Relaxed point defects in La15CuO24 (I4/m)

Each is one defect in a periodic cell, named by the atoms that it adds and removes. Nearby atoms may have rearranged, and its site needn't be the most stable one. Unless it was free, the lattice is the bulk crystal's, which may come from another functional.

O in place of one La atom (Cu2La29O49, charge -5), loosely relaxed in r2SCAN:
80
Lattice="0 0 9.5528 0 -11.885 0 11.885 0 0" pbc="T T T"
La 5.906 -11.877 0.035
La 11.865 -11.835 0.007
O 6.969 -7.54 0.009
O 4.883 -4.308 0.094
La 0.007 -6.034 0.228
La 2.382 -8.965 0.259
O 10.309 -10.529 1.324
O 1.577 -10.721 1.414
O 7.364 -10.516 1.531
O 10.436 -4.447 1.509
O 1.364 -1.674 1.499
O 10.275 -1.494 1.537
O 4.378 -1.388 1.547
O 1.514 -7.145 1.658
La 8.614 -6.106 1.789
La 3.247 -5.667 1.796
La 5.728 -8.763 1.884
La 6.07 -3.064 1.936
La 9.104 -11.73 2.815
La 11.694 -2.891 2.862
La 2.661 -0.188 2.878
O 10.149 -7.124 3.096
O 4.448 -10.392 3.17
O 7.28 -7.518 3.214
O 4.337 -7.336 3.169
O 1.59 -4.498 3.176
O 7.512 -4.491 3.165
O 7.308 -1.475 3.241
O 4.618 -4.374 3.306
O 0.815 -8.53 4.3
La 0.154 -6.301 4.289
La 3.168 -8.736 4.643
La 8.992 -8.477 4.597
La 5.9 -11.825 4.674
O 7.913 -10.659 4.729
La 8.503 -3.066 4.714
O 1.053 -1.643 4.653
O 10.329 -1.212 4.72
La 5.945 -6 4.76
O 10.683 -4.095 4.78
La 3.079 -3.387 4.781
O 3.963 -1.197 4.839
Cu 11.859 -0.121 4.864
O 1.538 -11.025 5.062
O 10.7 -10.594 5.091
O 1.842 -7.104 5.815
O 10.461 -7.34 6.069
O 4.57 -10.351 6.172
O 7.495 -7.581 6.23
O 4.561 -7.373 6.159
O 7.515 -4.558 6.183
O 7.302 -1.554 6.206
O 4.555 -4.423 6.319
O 1.627 -4.298 6.311
La 0.237 -9.03 6.619
La 9.071 -11.72 6.683
La 11.731 -2.936 6.673
La 2.875 -0.061 6.818
La 8.932 -6.094 7.434
La 2.922 -5.947 7.424
La 5.778 -8.775 7.533
La 6.113 -3.167 7.593
O 10.441 -10.298 8.013
O 1.409 -1.532 8.011
O 10.278 -1.435 7.994
O 7.398 -10.582 8.053
O 1.576 -10.428 8.1
O 10.535 -4.434 8.075
O 4.486 -1.394 8.099
O 1.163 -7.556 8.407
O 7.517 -4.855 9.313
O 9.818 -7.141 9.404
O 1.95 -4.718 9.426
O 4.678 -9.891 9.466
La 8.961 -9.368 9.521
O 4.34 -7.005 9.452
Cu 5.923 -5.932 9.459
La 9.351 -2.928 9.521
La 2.85 -2.556 9.504
O 7.148 -1.985 9.544

O in place of one La atom (Cu2La29O49, charge +2, atomic moments summing to 0.9 μB), loosely relaxed in r2SCAN:
80
Lattice="0 0 9.5528 0 -11.885 0 11.885 0 0" pbc="T T T"
O 7.451 -4.848 0.029
La 2.556 -9.137 0.092
La 5.932 -11.877 0.163
La 9.176 -2.759 0.152
O 1.398 -10.668 1.497
O 7.469 -10.454 1.496
O 10.407 -10.179 1.508
O 1.371 -1.673 1.533
O 4.38 -1.379 1.537
O 10.318 -1.248 1.465
La 5.783 -8.695 1.871
O 1.908 -7.908 2.028
La 8.765 -6.005 2.025
O 9.958 -4.033 1.966
La 6.022 -3.141 1.965
La 2.992 -5.925 2.067
La 9.094 -11.636 2.851
La 0.154 -9.103 2.902
La 11.648 -2.758 2.885
La 2.72 -0.197 2.858
O 4.505 -10.376 3.057
O 7.337 -1.489 3.061
O 7.378 -7.505 3.22
O 1.387 -4.582 3.248
O 4.418 -4.378 3.207
O 4.494 -7.28 3.28
O 10.376 -7.299 3.284
O 7.343 -4.576 3.306
La 5.905 -11.852 4.556
La 3.345 -8.839 4.604
La 8.471 -3.036 4.647
O 1.494 -10.762 4.732
La 5.889 -5.95 4.749
O 10.359 -1.072 4.73
Cu 11.861 -11.848 4.778
O 7.907 -10.659 4.81
O 10.773 -10.344 4.773
La 8.823 -8.473 4.761
La 11.8 -5.924 4.751
La 2.998 -3.399 4.753
O 1.064 -1.487 4.804
O 3.947 -1.237 4.802
O 1.223 -7.833 5.018
O 10.587 -3.953 5.032
O 4.554 -10.379 6.076
O 7.234 -1.484 6.069
O 4.353 -7.419 6.178
O 4.48 -4.411 6.23
O 7.304 -7.474 6.268
O 10.263 -7.285 6.337
O 1.436 -4.551 6.276
O 7.535 -4.454 6.3
La 8.98 -11.766 6.709
La 11.764 -2.727 6.67
La 2.838 -0.088 6.699
La 0.158 -8.998 6.833
La 2.935 -6.03 7.36
La 6.006 -2.964 7.41
La 5.727 -8.875 7.5
La 8.608 -6.064 7.495
O 10.183 -1.583 7.975
O 1.385 -1.532 8.043
O 7.45 -10.562 8.112
O 1.51 -10.541 8.051
O 10.404 -10.368 8.06
O 4.385 -1.269 8.098
O 1.568 -7.667 8.155
O 10.729 -4.62 8.449
O 11.293 -5.663 9.16
O 4.75 -9.949 9.408
O 3.438 -4.751 9.447
O 7.001 -2.053 9.439
La 11.837 -11.862 9.53
La 8.923 -9.376 9.519
O 7.274 -7.447 9.478
O 4.63 -7.191 9.546
O 10.393 -6.618 9.466
Cu 6.052 -6.054 9.516
O 4.889 -4.523 9.489
La 2.906 -2.378 9.53

O in place of one La atom (Cu2La29O49, charge -2, atomic moments summing to 0.8 μB), loosely relaxed in r2SCAN:
80
Lattice="0 0 9.5528 0 -11.885 0 11.885 0 0" pbc="T T T"
La 9.003 -9.366 0.034
La 11.79 -5.844 0.022
La 5.921 -0.01 0.042
La 11.841 -11.872 0.077
La 2.503 -9.159 0.17
O 4.89 -4.391 0.176
O 1.604 -10.733 1.434
O 10.339 -10.52 1.393
O 7.394 -10.514 1.531
O 10.465 -4.405 1.474
O 1.378 -1.688 1.496
O 10.288 -1.474 1.531
O 4.386 -1.407 1.524
O 1.234 -7.497 1.694
La 3.267 -5.664 1.834
La 5.766 -8.767 1.87
La 8.688 -6.078 1.896
La 6.079 -3.079 1.96
La 9.104 -11.724 2.85
La 11.698 -2.843 2.85
La 2.716 -0.222 2.865
O 1.519 -7.638 3.001
O 4.483 -10.396 3.152
O 7.302 -7.524 3.196
O 4.342 -7.342 3.156
O 1.554 -4.553 3.17
O 7.49 -4.504 3.235
O 10.207 -7.063 3.283
O 4.549 -4.385 3.292
O 7.328 -1.501 3.261
La 0.035 -6.074 4.595
La 5.93 -11.863 4.679
La 3.296 -8.842 4.679
La 8.972 -8.478 4.655
O 1.096 -1.502 4.704
O 7.918 -10.666 4.778
La 5.954 -5.995 4.767
O 10.682 -4.007 4.778
La 3.034 -3.427 4.803
La 8.476 -3.048 4.765
O 3.968 -1.256 4.826
O 10.378 -1.114 4.761
Cu 11.879 -11.863 4.87
O 1.521 -10.771 5.015
O 10.732 -10.438 5.097
O 1.613 -7.52 5.696
O 4.564 -10.389 6.149
O 7.426 -7.54 6.196
O 4.489 -7.412 6.163
O 10.429 -7.343 6.19
O 1.446 -4.557 6.205
O 7.465 -4.554 6.237
O 7.286 -1.547 6.235
O 4.444 -4.458 6.345
La 9.061 -11.7 6.709
La 11.712 -2.854 6.669
La 2.847 -0.139 6.744
La 0.171 -9.076 6.797
La 2.842 -6.084 7.358
La 5.823 -8.832 7.496
La 8.785 -6.139 7.523
La 6.052 -3.155 7.587
O 1.436 -1.631 7.962
O 10.281 -1.451 7.997
O 7.44 -10.562 8.084
O 1.587 -10.504 8.115
O 10.461 -10.344 8.102
O 10.511 -4.446 8.063
O 4.449 -1.395 8.087
O 1.236 -7.564 8.5
O 4.741 -9.892 9.43
O 6.975 -7.484 9.45
O 7.459 -4.874 9.4
O 2.008 -4.805 9.439
O 9.832 -7.107 9.481
O 4.386 -7.005 9.542
Cu 5.922 -5.945 9.499
La 9.316 -2.893 9.523
La 2.869 -2.584 9.499
O 7.114 -2.021 9.536

O in place of one La atom (Cu2La29O49, charge -4, atomic moments summing to 0.9 μB), loosely relaxed in r2SCAN:
80
Lattice="0 0 9.5528 0 -11.885 0 11.885 0 0" pbc="T T T"
La 5.903 -11.88 0.012
La 11.866 -11.842 0.018
O 4.905 -4.365 0.081
La 0.014 -6.034 0.224
La 2.387 -8.984 0.265
O 10.327 -10.515 1.335
O 1.571 -10.706 1.439
O 7.377 -10.514 1.506
O 10.446 -4.442 1.512
O 1.368 -1.666 1.487
O 10.269 -1.484 1.523
O 4.377 -1.395 1.527
O 1.52 -7.17 1.63
La 8.639 -6.098 1.82
La 3.23 -5.679 1.813
La 5.748 -8.77 1.89
La 6.07 -3.062 1.94
La 9.1 -11.722 2.813
La 11.693 -2.851 2.848
La 2.681 -0.195 2.873
O 10.17 -7.123 3.139
O 4.472 -10.389 3.181
O 7.299 -7.524 3.214
O 4.355 -7.345 3.179
O 1.562 -4.496 3.174
O 7.509 -4.49 3.179
O 7.31 -1.476 3.242
O 4.61 -4.374 3.311
O 0.85 -8.482 4.335
La 0.076 -6.192 4.335
La 8.982 -8.479 4.621
La 5.912 -11.844 4.696
O 7.918 -10.657 4.726
La 3.252 -8.779 4.653
La 8.502 -3.059 4.722
O 1.057 -1.633 4.661
O 10.334 -1.2 4.718
La 5.953 -5.988 4.761
O 10.682 -4.085 4.776
La 3.065 -3.389 4.771
O 3.96 -1.208 4.836
Cu 11.865 -0.109 4.862
O 1.538 -11 5.037
O 10.717 -10.572 5.099
O 1.779 -7.183 5.704
O 10.452 -7.328 6.092
O 4.572 -10.347 6.177
O 7.478 -7.574 6.228
O 4.534 -7.387 6.158
O 7.509 -4.551 6.201
O 7.298 -1.551 6.208
O 1.579 -4.37 6.262
O 4.526 -4.441 6.313
La 9.082 -11.719 6.681
La 0.22 -9.039 6.658
La 11.726 -2.933 6.68
La 2.861 -0.07 6.8
La 2.876 -5.986 7.384
La 5.786 -8.776 7.537
La 8.917 -6.103 7.452
La 6.093 -3.158 7.578
O 10.453 -10.297 8.018
O 1.413 -1.55 8.001
O 10.285 -1.439 7.994
O 7.409 -10.561 8.051
O 1.573 -10.435 8.107
O 10.518 -4.431 8.075
O 4.469 -1.398 8.087
O 1.19 -7.56 8.38
O 7.471 -4.868 9.345
O 9.822 -7.133 9.427
O 1.97 -4.742 9.401
O 4.684 -9.872 9.475
La 8.988 -9.362 9.524
O 6.964 -7.481 9.536
O 4.396 -6.983 9.463
Cu 5.927 -5.93 9.465
La 9.345 -2.915 9.521
La 2.846 -2.574 9.498
O 7.138 -1.993 9.535

O in place of one Cu atom (CuLa30O49, charge -1), loosely relaxed in r2SCAN:
80
Lattice="0 0 9.5528 0 -11.885 0 11.885 0 0" pbc="T T T"
La 8.995 -9.349 0
La 2.495 -8.971 -0.001
O 9.857 -7.151 0
O 4.398 -6.994 0
O 1.972 -4.707 0.001
O 1.539 -10.476 1.492
O 7.478 -10.515 1.495
O 10.476 -10.337 1.495
O 1.367 -7.435 1.487
O 10.488 -4.443 1.463
O 1.4 -1.565 1.519
O 4.45 -1.367 1.497
O 10.295 -1.423 1.508
La 5.783 -8.759 1.928
La 8.756 -6.104 1.937
La 3.101 -5.795 1.935
La 6.08 -3.108 1.95
La 11.722 -2.897 2.747
La 9.074 -11.693 2.834
La 0.15 -9.12 2.933
La 2.788 -0.081 2.876
O 7.327 -7.487 3.234
O 4.401 -7.326 3.222
O 4.644 -10.399 3.254
O 10.384 -7.269 3.256
O 1.503 -4.573 3.276
O 7.489 -4.536 3.267
O 4.519 -4.375 3.264
O 7.344 -1.517 3.275
O 1.972 -10.685 4.779
O 7.931 -10.722 4.773
O 10.686 -9.944 4.767
La 3.441 -8.851 4.772
La 8.862 -8.457 4.773
O 1.234 -7.902 4.773
La 5.93 -5.952 4.773
La 11.865 -5.958 4.787
O 10.659 -3.956 4.768
La 3.041 -3.436 4.778
La 8.473 -3.081 4.775
O 0.937 -1.713 4.766
O 3.868 -1.239 4.775
O 10.385 -1.228 4.762
O 11.748 -0.639 4.823
La 5.939 -0.03 4.767
O 4.646 -10.399 6.288
O 7.328 -7.486 6.313
O 4.399 -7.328 6.327
O 10.383 -7.279 6.302
O 1.502 -4.569 6.283
O 7.489 -4.536 6.281
O 4.522 -4.377 6.283
O 7.342 -1.514 6.271
La 0.152 -9.137 6.609
La 9.069 -11.691 6.713
La 2.793 -0.083 6.676
La 11.723 -2.88 6.79
La 5.784 -8.763 7.616
La 8.752 -6.104 7.614
La 3.107 -5.793 7.615
La 6.081 -3.104 7.597
O 1.375 -7.441 8.048
O 1.401 -1.567 8.031
O 10.293 -1.419 8.035
O 1.54 -10.478 8.061
O 7.48 -10.515 8.055
O 10.474 -10.336 8.054
O 10.488 -4.438 8.068
O 4.45 -1.368 8.055
La 0.009 -11.873 9.55
O 4.711 -9.863 9.548
O 7.006 -7.455 9.548
La 0.006 -6.005 9.534
O 4.858 -4.392 9.55
La 9.309 -2.892 9.545
O 7.122 -1.994 9.549
La 5.902 -11.871 9.55
Cu 5.93 -5.926 9.552
O 7.459 -4.851 9.551
La 2.895 -2.501 9.551

La in place of one O atom (Cu2La31O47, charge +5), loosely relaxed in r2SCAN:
80
Lattice="0 0 9.5528 0 -11.885 0 11.885 0 0" pbc="T T T"
La 5.971 -11.882 0.018
O 4.686 -9.91 0.017
O 7.357 -4.78 0.032
La 11.878 -0.031 0.047
La 9.044 -9.282 0.055
O 7.141 -7.368 0.058
O 4.506 -7.128 0.111
O 10.238 -7.028 0.104
Cu 5.913 -5.942 0.077
O 4.678 -4.504 0.062
La 9.342 -2.827 0.066
La 2.935 -2.516 0.079
O 7.142 -1.995 0.08
O 1.702 -6.061 0.2
O 7.473 -10.478 1.502
O 1.612 -10.288 1.503
O 10.479 -10.311 1.536
O 1.438 -1.501 1.543
O 4.407 -1.338 1.5
O 10.33 -1.338 1.559
La 11.809 -6.033 1.73
O 10.363 -4.297 1.729
La 5.808 -8.827 2.012
La 8.524 -6.054 1.955
La 6.073 -3.039 2.039
La 3.289 -5.915 2.119
La 2.893 -0.092 2.827
La 8.984 -11.714 2.855
La 0.109 -9.31 2.945
La 11.702 -2.62 2.967
O 1.406 -4.505 3.158
O 7.396 -7.516 3.307
O 1.503 -7.393 3.312
O 10.428 -7.282 3.26
O 7.446 -4.531 3.327
O 4.482 -4.36 3.341
O 4.557 -10.318 3.392
O 4.528 -7.358 3.393
O 7.325 -1.52 3.368
La 5.942 -11.875 4.85
Cu 11.877 -11.87 4.815
O 1.439 -10.634 4.793
O 7.918 -10.621 4.831
O 10.728 -10.408 4.768
La 3.413 -8.784 4.845
La 8.858 -8.453 4.82
La 5.977 -5.933 4.848
O 10.798 -4.017 4.814
La 3.053 -3.387 4.836
La 8.507 -3.087 4.826
O 3.948 -1.247 4.765
O 10.422 -1.132 4.836
La 0.144 -5.915 4.852
O 1.144 -1.424 4.872
O 4.526 -10.352 6.328
O 4.512 -7.325 6.317
O 7.471 -4.542 6.34
O 7.333 -1.525 6.332
O 7.444 -7.501 6.362
O 10.613 -7.305 6.395
O 4.484 -4.357 6.357
O 1.39 -4.719 6.543
La 0.118 -9.384 6.695
La 11.681 -2.692 6.728
La 8.999 -11.733 6.791
La 2.861 -0.221 6.763
O 1.673 -7.736 7.304
La 5.856 -8.828 7.613
La 8.566 -6.025 7.723
La 3.348 -5.882 7.698
La 6.092 -3.082 7.661
O 10.372 -4.336 7.97
O 1.55 -10.591 8.089
O 7.487 -10.486 8.127
O 10.483 -10.304 8.101
La 11.866 -6.137 8.108
O 1.459 -1.677 8.096
O 4.402 -1.403 8.136
O 10.35 -1.35 8.105
La 2.617 -9.046 9.389

Cu in place of one O atom (Cu3La30O47, charge +1), loosely relaxed in r2SCAN:
80
Lattice="0 0 9.5528 0 -11.885 0 11.885 0 0" pbc="T T T"
Cu 6.088 -5.696 0.001
O 7.756 -4.664 0.001
O 7.454 -10.57 1.477
O 1.492 -10.54 1.525
O 10.435 -10.301 1.513
O 1.343 -7.477 1.493
O 10.545 -4.417 1.489
O 1.41 -1.621 1.505
O 10.333 -1.378 1.536
O 4.426 -1.32 1.482
La 8.775 -6.036 1.92
La 6.088 -3.085 1.926
La 3.064 -5.799 2.024
La 5.951 -8.946 2.269
La 9.059 -11.728 2.843
La 0.121 -9.061 2.836
La 11.714 -2.825 2.83
La 2.762 -0.204 2.846
O 4.525 -10.448 3.305
O 7.402 -7.473 3.302
O 4.386 -7.403 3.254
O 10.401 -7.289 3.27
O 1.509 -4.594 3.277
O 7.477 -4.513 3.267
O 4.514 -4.378 3.262
O 7.325 -1.502 3.283
Cu 11.852 -11.879 4.772
O 1.486 -10.793 4.771
O 7.808 -10.573 4.772
O 10.755 -10.36 4.773
La 3.35 -8.853 4.77
La 8.917 -8.445 4.772
O 1.199 -7.937 4.771
La 5.955 -5.898 4.77
La 11.85 -5.945 4.775
O 10.667 -3.931 4.77
La 3.035 -3.42 4.773
La 8.476 -3.041 4.772
O 1.057 -1.509 4.769
O 3.897 -1.249 4.772
O 10.328 -1.07 4.774
La 5.919 -0.105 4.769
O 4.525 -10.449 6.233
O 7.4 -7.471 6.242
O 4.387 -7.403 6.288
O 10.399 -7.289 6.278
O 1.509 -4.593 6.271
O 7.477 -4.513 6.279
O 4.517 -4.378 6.281
O 7.324 -1.499 6.257
La 9.057 -11.726 6.7
La 0.121 -9.062 6.707
La 11.714 -2.822 6.71
La 2.762 -0.206 6.698
La 5.951 -8.95 7.274
La 3.067 -5.799 7.521
La 8.772 -6.036 7.627
La 6.09 -3.08 7.615
O 1.493 -10.54 8.017
O 10.434 -10.299 8.03
O 1.347 -7.477 8.046
O 10.542 -4.415 8.049
O 1.408 -1.622 8.037
O 10.332 -1.377 8.007
O 7.454 -10.57 8.069
O 4.426 -1.319 8.06
La 5.879 -11.845 9.548
O 4.718 -9.436 9.547
La 8.984 -9.331 9.549
La 2.362 -9.058 9.547
Cu 4.949 -7.575 9.549
La 11.883 -5.924 9.541
O 2.093 -4.84 9.549
O 4.909 -4.253 9.547
La 9.335 -2.868 9.548
La 2.922 -2.577 9.546
O 7.102 -1.85 9.549
La 11.852 -0.048 9.546
O 6.957 -7.373 9.552
O 9.867 -7.138 9.55

Cu in place of one O atom (Cu3La30O47, charge +3), relaxed in r2SCAN:
80
Lattice="0 0 9.5528 0 -11.885 0 11.885 0 0" pbc="T T T"
La 9.043 -9.347 0.016
O 4.422 -7.057 0.032
O 4.839 -4.465 0.033
O 7.162 -2.037 0.016
O 1.987 -4.805 0.083
O 10.638 -4.483 1.349
O 4.431 -1.352 1.443
O 7.495 -10.543 1.454
O 10.302 -1.475 1.513
O 1.416 -1.445 1.503
O 10.526 -10.358 1.566
O 1.799 -10.034 1.77
La 5.831 -8.826 1.944
La 8.754 -6.082 1.86
La 3.245 -5.723 1.917
La 6.091 -3.068 1.957
Cu 11.735 -5.777 2.492
La 9.016 -11.778 2.817
La 11.747 -2.781 2.822
La 2.914 -0.109 2.826
La 0.097 -9.186 3.047
O 7.434 -7.531 3.179
O 4.372 -7.368 3.213
O 10.576 -7.173 3.191
O 1.394 -4.802 3.237
O 7.494 -4.541 3.223
O 4.46 -4.354 3.229
O 4.675 -10.403 3.327
O 7.314 -1.53 3.324
La 8.841 -8.482 4.742
O 10.726 -3.98 4.672
O 3.937 -1.263 4.746
O 1.514 -10.833 4.8
O 7.955 -10.649 4.765
O 10.816 -10.39 4.835
La 3.421 -8.857 4.759
O 1.2 -7.965 4.828
La 5.948 -5.953 4.753
La 3.013 -3.427 4.811
La 8.49 -3.103 4.78
O 1.086 -1.559 4.755
O 10.38 -1.119 4.801
Cu 0.007 -0.035 4.788
La 5.959 -0.033 4.826
La 0.015 -5.962 5.214
O 7.334 -7.538 6.177
O 7.443 -4.592 6.242
O 4.541 -10.403 6.293
O 4.385 -7.364 6.283
O 4.51 -4.387 6.255
O 7.367 -1.543 6.316
O 10.361 -7.402 6.367
O 1.491 -4.546 6.455
La 11.686 -2.697 6.635
La 9.059 -11.716 6.711
La 2.846 -0.195 6.709
La 0.178 -9.153 6.791
La 5.828 -8.818 7.557
La 8.617 -6.164 7.604
La 6.099 -3.132 7.595
La 3.23 -5.798 7.666
O 10.394 -4.407 7.824
O 7.501 -10.489 8.038
O 1.381 -1.575 8.035
O 4.427 -1.431 8.029
O 1.609 -10.529 8.129
O 10.517 -10.368 8.085
O 1.401 -7.479 8.144
O 10.336 -1.387 8.073
La 11.806 -5.768 9.063
O 4.786 -9.921 9.522
La 2.684 -9.066 9.477
O 7.047 -7.474 9.475
O 9.933 -7.106 9.525
O 7.462 -4.882 9.515
La 9.325 -2.899 9.507
La 2.876 -2.527 9.543
La 11.829 -0.065 9.52
La 5.989 -0.026 9.498
Cu 5.948 -5.968 9.551

Cu in place of one O atom (Cu3La30O47, charge +5, atomic moments summing to 1.8 μB), loosely relaxed in r2SCAN:
80
Lattice="0 0 9.5528 0 -11.885 0 11.885 0 0" pbc="T T T"
O 4.788 -9.937 0.002
O 4.824 -4.48 0.026
La 2.867 -2.531 0.007
O 7.178 -2.038 0.034
O 1.95 -4.861 0.122
O 7.493 -10.578 1.387
O 10.7 -4.517 1.388
O 4.426 -1.337 1.414
O 10.27 -1.507 1.516
O 1.405 -1.398 1.53
O 10.544 -10.364 1.556
La 8.639 -6.103 1.805
O 1.933 -9.864 1.899
La 3.33 -5.753 1.868
La 5.849 -8.894 1.965
La 6.077 -3.024 1.981
Cu 11.693 -5.575 2.498
La 8.959 -11.774 2.791
La 2.971 -0.081 2.817
La 11.726 -2.593 2.913
La 0.109 -9.208 3.045
O 10.735 -6.994 3.117
O 7.523 -7.593 3.151
O 4.433 -7.362 3.209
O 1.329 -4.858 3.187
O 7.481 -4.561 3.203
O 4.431 -4.341 3.222
O 4.72 -10.417 3.389
O 7.294 -1.536 3.376
O 10.755 -3.987 4.641
O 7.942 -10.668 4.744
La 3.415 -8.848 4.74
O 3.94 -1.265 4.732
O 10.797 -10.386 4.842
La 8.813 -8.542 4.799
O 1.168 -7.913 4.79
La 5.939 -5.967 4.757
La 3.05 -3.4 4.829
La 8.472 -3.119 4.781
O 1.104 -1.518 4.798
O 10.402 -1.122 4.758
Cu 0.008 -0.008 4.812
O 1.493 -10.789 4.866
La 5.955 -0.039 4.91
La 11.869 -5.955 5.322
O 7.322 -7.555 6.178
O 7.441 -4.613 6.241
O 4.522 -4.395 6.233
O 4.496 -10.39 6.341
O 4.386 -7.35 6.267
O 10.357 -7.422 6.382
O 7.369 -1.571 6.353
O 1.494 -4.547 6.464
La 9.049 -11.739 6.693
La 11.692 -2.693 6.651
La 2.83 -0.2 6.724
La 0.197 -9.205 6.771
La 5.799 -8.808 7.569
La 8.597 -6.169 7.602
La 3.242 -5.804 7.65
La 6.097 -3.159 7.607
O 10.408 -4.441 7.801
O 7.491 -10.481 7.98
O 4.41 -1.47 8.003
O 10.508 -10.393 8.057
O 1.404 -7.493 8.076
O 1.363 -1.595 8.054
O 10.311 -1.411 8.069
O 1.575 -10.565 8.178
La 11.819 -5.84 8.991
La 5.985 -0.039 9.41
La 9.044 -9.365 9.545
La 2.695 -9.081 9.454
O 7.062 -7.455 9.493
O 4.435 -7.074 9.542
O 9.936 -7.1 9.548
Cu 5.943 -5.97 9.533
O 7.449 -4.872 9.497
La 9.301 -2.9 9.481
La 11.801 -0.084 9.493

Cu in place of one O atom (Cu3La30O47, charge +2, atomic moments summing to 0.9 μB), loosely relaxed in r2SCAN:
80
Lattice="0 0 9.5528 0 -11.885 0 11.885 0 0" pbc="T T T"
La 5.847 -11.822 0.005
O 7.208 -7.171 0.005
Cu 6.148 -5.652 -0.001
O 7.702 -4.581 0.001
O 7.458 -10.553 1.489
O 1.485 -10.533 1.492
O 10.426 -10.299 1.515
O 1.408 -7.496 1.498
O 10.561 -4.394 1.469
O 1.371 -1.625 1.484
O 10.3 -1.36 1.55
O 4.399 -1.336 1.503
La 8.818 -6.004 1.938
La 6.093 -3.058 1.925
La 3.111 -5.811 2.024
La 6.034 -9.088 2.638
La 9.06 -11.746 2.796
La 0.128 -9.058 2.805
La 11.706 -2.837 2.822
La 2.689 -0.216 2.857
O 4.398 -10.511 3.338
O 4.4 -7.432 3.255
O 7.457 -7.397 3.319
O 10.432 -7.259 3.254
O 1.532 -4.609 3.253
O 7.496 -4.47 3.251
O 4.538 -4.383 3.267
O 7.305 -1.469 3.288
Cu 11.742 -11.878 4.773
O 1.351 -10.77 4.77
O 10.587 -10.383 4.77
O 7.256 -10.158 4.79
La 3.269 -8.846 4.765
La 8.971 -8.385 4.777
O 1.155 -7.947 4.771
La 6.001 -5.861 4.775
La 11.878 -5.93 4.769
O 10.676 -3.933 4.769
La 3.028 -3.452 4.774
La 8.488 -3.024 4.77
O 0.98 -1.484 4.771
O 3.826 -1.283 4.773
O 10.231 -1.077 4.773
La 5.827 -0.208 4.754
O 4.392 -10.511 6.185
O 7.455 -7.397 6.229
O 7.295 -1.465 6.245
O 4.4 -7.435 6.278
O 10.433 -7.254 6.287
O 1.531 -4.613 6.288
O 7.496 -4.464 6.299
O 4.538 -4.383 6.278
La 9.049 -11.738 6.748
La 0.122 -9.058 6.737
La 11.708 -2.835 6.718
La 2.695 -0.218 6.686
La 6.039 -9.103 6.898
La 3.111 -5.813 7.517
La 8.816 -6.011 7.607
La 6.085 -3.05 7.618
O 10.423 -10.297 8.027
O 1.408 -7.498 8.044
O 10.296 -1.362 7.988
O 7.455 -10.557 8.074
O 1.485 -10.531 8.05
O 10.556 -4.393 8.07
O 1.368 -1.624 8.059
O 4.398 -1.326 8.053
O 4.732 -9.551 9.547
La 8.982 -9.315 9.548
La 2.433 -9.062 9.549
O 9.936 -7.143 9.548
La 0.038 -5.926 9.545
O 2.134 -4.867 9.547
O 4.86 -4.356 9.549
La 9.341 -2.837 9.549
La 2.905 -2.575 9.546
O 7.1 -1.836 9.547
La 11.863 -0.023 9.546
Cu 5.687 -8.068 9.552

Cu in place of one O atom (Cu3La30O47, charge +4, atomic moments summing to 0.9 μB), relaxed in r2SCAN:
80
Lattice="0 0 9.5528 0 -11.885 0 11.885 0 0" pbc="T T T"
O 4.839 -4.48 0.038
La 2.861 -2.519 0.009
O 7.182 -2.046 0.021
O 1.99 -4.833 0.074
O 7.499 -10.562 1.401
O 10.697 -4.527 1.408
O 4.425 -1.332 1.43
O 10.552 -10.367 1.544
O 10.274 -1.508 1.513
O 1.407 -1.373 1.525
La 8.688 -6.113 1.835
La 3.307 -5.737 1.871
O 1.964 -9.774 1.964
La 5.838 -8.871 1.952
La 6.091 -3.038 1.975
Cu 11.74 -5.644 2.528
La 8.982 -11.777 2.79
La 2.959 -0.061 2.816
La 11.738 -2.652 2.884
La 0.077 -9.167 3.055
O 10.661 -7.052 3.121
O 7.475 -7.576 3.163
O 4.421 -7.355 3.204
O 1.375 -4.784 3.158
O 7.494 -4.553 3.204
O 4.454 -4.343 3.212
O 4.727 -10.413 3.372
O 7.307 -1.532 3.354
O 7.948 -10.672 4.748
La 3.402 -8.84 4.719
La 5.935 -5.965 4.749
O 10.749 -3.987 4.667
O 3.922 -1.248 4.724
O 10.795 -10.389 4.835
La 8.815 -8.524 4.768
O 1.166 -7.922 4.818
La 3.034 -3.41 4.799
La 8.485 -3.125 4.776
O 1.094 -1.528 4.791
O 10.394 -1.127 4.755
Cu 0.001 -0.016 4.81
O 1.489 -10.799 4.876
La 5.949 -0.041 4.885
La 11.855 -5.966 5.326
O 7.319 -7.563 6.177
O 7.454 -4.615 6.242
O 4.521 -4.39 6.231
O 4.489 -10.391 6.314
O 4.379 -7.356 6.255
O 7.369 -1.571 6.333
O 10.341 -7.442 6.376
O 1.501 -4.538 6.433
La 11.692 -2.705 6.642
La 9.05 -11.738 6.699
La 2.824 -0.196 6.722
La 0.194 -9.197 6.778
La 5.79 -8.812 7.559
La 8.6 -6.188 7.609
La 3.235 -5.798 7.638
La 6.102 -3.161 7.597
O 10.418 -4.458 7.816
O 7.485 -10.488 7.99
O 4.411 -1.466 8.017
O 10.508 -10.401 8.056
O 1.397 -7.485 8.101
O 1.358 -1.59 8.052
O 10.305 -1.429 8.072
O 1.581 -10.553 8.195
La 11.82 -5.817 9.049
La 5.988 -0.038 9.436
O 4.772 -9.942 9.54
La 9.045 -9.366 9.54
La 2.686 -9.056 9.485
O 7.056 -7.475 9.487
O 4.433 -7.074 9.543
O 9.936 -7.119 9.53
Cu 5.951 -5.978 9.541
O 7.464 -4.887 9.501
La 9.316 -2.933 9.511
La 11.789 -0.099 9.488
